Relaxed structures from a DFT study of CH adsorbed on Rh(111) precovered with 4.0 N per nm²

They can include metastable forms and reference structures, such as a clean host or a free molecule. Learned potentials proposed many of the starting structures, and made any amorphous part.

A slab (CHN4Rh64), relaxed in rev-vdW-DF2 with the first 32 atoms held:
70
Lattice="10.7803 0 0 -5.3901 9.336 0 0 0 22.5" pbc="T T F"
Rh 0 1.556 6
Rh 2.695 1.556 6
Rh 5.39 1.556 6
Rh 8.085 1.556 6
Rh -1.347 3.89 6
Rh 1.347 3.89 6
Rh 4.043 3.89 6
Rh 6.738 3.89 6
Rh -2.695 6.224 6
Rh 0 6.224 6
Rh 2.695 6.224 6
Rh 5.39 6.224 6
Rh -4.043 8.558 6
Rh -1.348 8.558 6
Rh 1.348 8.558 6
Rh 4.043 8.558 6
Rh 1.347 0.778 8.2
Rh 4.043 0.778 8.2
Rh 6.738 0.778 8.2
Rh 9.433 0.778 8.2
Rh 0 3.112 8.2
Rh 2.695 3.112 8.2
Rh 5.39 3.112 8.2
Rh 8.085 3.112 8.2
Rh -1.347 5.446 8.2
Rh 1.347 5.446 8.2
Rh 4.043 5.446 8.2
Rh 6.738 5.446 8.2
Rh -2.695 7.78 8.2
Rh 0 7.78 8.2
Rh 2.695 7.78 8.2
Rh 5.39 7.78 8.2
Rh 4.04 2.335 10.331
Rh 9.429 2.335 10.331
Rh -1.348 7.006 10.326
Rh 4.038 7.006 10.325
Rh 2.704 0.004 10.37
Rh 8.086 -0.001 10.382
Rh 10.772 0.003 10.371
Rh 6.735 2.337 10.399
Rh 1.346 2.35 10.384
Rh -2.687 4.665 10.365
Rh -0.004 4.67 10.369
Rh 2.705 4.671 10.371
Rh 5.387 4.664 10.366
Rh -4.046 7.02 10.388
Rh 1.347 7.005 10.368
Rh 0 9.332 10.379
Rh 1.344 3.947 12.531
Rh 6.733 3.968 12.532
Rh -4.046 8.62 12.531
Rh 0.026 1.532 12.628
Rh 2.657 1.533 12.632
Rh -1.35 3.896 12.607
Rh 4.044 3.893 12.611
Rh -2.737 6.191 12.624
Rh 0.033 6.207 12.61
Rh 2.651 6.203 12.619
Rh 5.418 6.19 12.62
Rh -1.38 8.554 12.608
Rh 1.342 8.595 12.623
Rh 4.074 8.551 12.611
Rh 8.068 1.548 12.745
Rh 5.397 1.551 12.743
N -1.254 2.392 13.722
N 3.936 2.388 13.728
N -1.357 6.992 13.656
N 4.04 6.991 13.66
C 6.731 0.691 13.931
H 6.728 0.64 15.03

A slab (CHN4Rh64), relaxed in rev-vdW-DF2 with the first 32 atoms held:
70
Lattice="10.7803 0 0 -5.3901 9.336 0 0 0 22.5" pbc="T T F"
Rh 0 1.556 6
Rh 2.695 1.556 6
Rh 5.39 1.556 6
Rh 8.085 1.556 6
Rh -1.347 3.89 6
Rh 1.347 3.89 6
Rh 4.043 3.89 6
Rh 6.738 3.89 6
Rh -2.695 6.224 6
Rh 0 6.224 6
Rh 2.695 6.224 6
Rh 5.39 6.224 6
Rh -4.043 8.558 6
Rh -1.348 8.558 6
Rh 1.348 8.558 6
Rh 4.043 8.558 6
Rh 1.347 0.778 8.2
Rh 4.043 0.778 8.2
Rh 6.738 0.778 8.2
Rh 9.433 0.778 8.2
Rh 0 3.112 8.2
Rh 2.695 3.112 8.2
Rh 5.39 3.112 8.2
Rh 8.085 3.112 8.2
Rh -1.347 5.446 8.2
Rh 1.347 5.446 8.2
Rh 4.043 5.446 8.2
Rh 6.738 5.446 8.2
Rh -2.695 7.78 8.2
Rh 0 7.78 8.2
Rh 2.695 7.78 8.2
Rh 5.39 7.78 8.2
Rh 5.393 0 10.342
Rh -1.351 2.347 10.344
Rh 0.003 4.668 10.326
Rh 5.382 4.665 10.333
Rh 6.742 6.989 10.347
Rh 0 0.002 10.365
Rh 2.697 0.016 10.374
Rh 8.082 0 10.376
Rh 1.344 2.34 10.365
Rh 4.06 2.331 10.375
Rh 6.731 2.328 10.378
Rh -2.699 4.679 10.387
Rh 2.695 4.671 10.379
Rh -1.342 7.005 10.364
Rh 1.346 6.999 10.379
Rh 4.046 6.995 10.354
Rh 8.131 1.622 12.531
Rh -2.717 6.304 12.519
Rh -0.037 1.503 12.627
Rh 2.626 1.592 12.635
Rh 5.374 1.57 12.606
Rh -1.385 3.854 12.612
Rh 1.372 3.909 12.618
Rh 3.985 3.865 12.619
Rh 6.766 3.859 12.61
Rh -0.055 6.226 12.594
Rh 2.692 6.259 12.635
Rh 5.422 6.27 12.596
Rh -1.385 8.53 12.623
Rh -4.05 8.557 12.644
Rh 4.02 8.561 12.661
Rh 1.352 8.556 12.799
N 5.39 4.687 13.619
N 5.263 0.058 13.716
N -0.021 4.674 13.655
N 2.776 7.73 13.821
C 1.304 0.775 13.861
H 1.299 0.788 14.964

A slab (CHN4Rh64), relaxed in rev-vdW-DF2 with the first 32 atoms held:
70
Lattice="10.7803 0 0 -5.3901 9.336 0 0 0 22.5" pbc="T T F"
Rh 0 1.556 6
Rh 2.695 1.556 6
Rh 5.39 1.556 6
Rh 8.085 1.556 6
Rh -1.347 3.89 6
Rh 1.347 3.89 6
Rh 4.043 3.89 6
Rh 6.738 3.89 6
Rh -2.695 6.224 6
Rh 0 6.224 6
Rh 2.695 6.224 6
Rh 5.39 6.224 6
Rh -4.043 8.558 6
Rh -1.348 8.558 6
Rh 1.348 8.558 6
Rh 4.043 8.558 6
Rh 1.347 0.778 8.2
Rh 4.043 0.778 8.2
Rh 6.738 0.778 8.2
Rh 9.433 0.778 8.2
Rh 0 3.112 8.2
Rh 2.695 3.112 8.2
Rh 5.39 3.112 8.2
Rh 8.085 3.112 8.2
Rh -1.347 5.446 8.2
Rh 1.347 5.446 8.2
Rh 4.043 5.446 8.2
Rh 6.738 5.446 8.2
Rh -2.695 7.78 8.2
Rh 0 7.78 8.2
Rh 2.695 7.78 8.2
Rh 5.39 7.78 8.2
Rh 8.086 0 10.323
Rh 4.045 2.344 10.346
Rh 2.688 4.666 10.326
Rh -1.354 6.995 10.337
Rh -0.006 0.011 10.369
Rh 5.398 -0.001 10.376
Rh 1.355 2.341 10.373
Rh 6.745 2.331 10.376
Rh 9.419 2.331 10.367
Rh -2.69 4.67 10.35
Rh -0.01 4.679 10.389
Rh 5.391 4.682 10.39
Rh -4.031 6.987 10.367
Rh 1.352 7.002 10.385
Rh 4.042 6.996 10.371
Rh -2.704 9.327 10.367
Rh 5.318 1.59 12.542
Rh 5.41 6.289 12.534
Rh 2.699 1.518 12.64
Rh 0.043 1.592 12.639
Rh 8.097 1.565 12.604
Rh -1.329 3.826 12.626
Rh 6.672 3.842 12.609
Rh 1.309 3.901 12.63
Rh 4.056 3.854 12.618
Rh 2.706 6.224 12.605
Rh 0.01 6.255 12.602
Rh 4.063 8.519 12.623
Rh -4.094 8.578 12.641
Rh -1.326 8.627 12.613
Rh 1.333 8.561 12.607
Rh -2.708 6.238 12.731
N 8.043 4.536 13.678
N 2.697 4.669 13.674
N -1.252 7.112 13.704
N 2.703 9.327 13.657
C 1.351 0.781 13.872
H 1.355 0.787 14.974
